Relaxed crystal structures

NiPt3Al6 (P3m1), relaxed in r2SCAN:
{"group": "P3m1", "cell": {"a": 4.167, "c": 10.229}, "sites": [["Al", "1a", 0, 0, 0], ["Ni", "1b", "1/3", "2/3", 0.0664], ["Al", "1c", "2/3", "1/3", 0.1618], ["Al", "1b", "1/3", "2/3", 0.3032], ["Pt", "1c", "2/3", "1/3", 0.4038], ["Al", "1a", 0, 0, 0.4883], ["Pt", "1b", "1/3", "2/3", 0.5733], ["Al", "1c", "2/3", "1/3", 0.6692], ["Al", "1b", "1/3", "2/3", 0.8189], ["Pt", "1c", "2/3", "1/3", 0.9146]]}

NiPt3Al6 (P-3m1), relaxed in r2SCAN:
{"group": "P-3m1", "cell": {"a": 8.344, "c": 5.111}, "sites": [["Ni", "2d", "1/3", "2/3", 0.8517], ["Pt", "6i", 0.1692, 0.8308, 0.1641], ["Al", "1a", 0, 0, 0], ["Al", "3e", 0.5, 0, 0], ["Al", "2d", "1/3", "2/3", 0.3657], ["Al", "6i", 0.1703, 0.8297, 0.6512]]}

NiPtBe2 (P4/mmm), relaxed in r2SCAN:
{"group": "P4/mmm", "cell": {"a": 2.746, "c": 5.334}, "sites": [["Ni", "1a", 0, 0, 0], ["Pt", "1b", 0, 0, 0.5], ["Be", "2h", 0.5, 0.5, 0.2259]]}

NiPt3Al4 (R3), relaxed in r2SCAN:
{"group": "R3", "cell": {"a": 6.816, "c": 8.335}, "sites": [["Ni", "3a", 0, 0, 0.137], ["Pt", "9b", 0.367, 0.4292, 0.2704], ["Al", "3a", 0, 0, 0.8362], ["Al", "9b", 0.9565, 0.2294, 0.3696]]}

Ti2NiPt (Pmmn), relaxed in r2SCAN:
{"group": "Pmmn", "origin": 2, "cell": {"a": 4.461, "b": 5.44, "c": 4.753}, "sites": [["Pt", "2a", 0.25, 0.25, 0.1873], ["Ni", "2b", 0.25, 0.75, 0.175], ["Ti", "4e", 0.25, 0.0015, 0.706]]}

Ti2NiPt (P21/m), no spin, relaxed in r2SCAN:
{"group": "P2_1/m", "cell": {"a": 4.801, "b": 4.42, "c": 5.465, "beta": 95.87}, "sites": [["Pt", "2e", 0.1806, 0.25, 0.2605], ["Ni", "2e", 0.1748, 0.25, 0.7649], ["Ti", "2e", 0.6949, 0.25, -0.0353], ["Ti", "2e", 0.7066, 0.25, 0.4644]]}
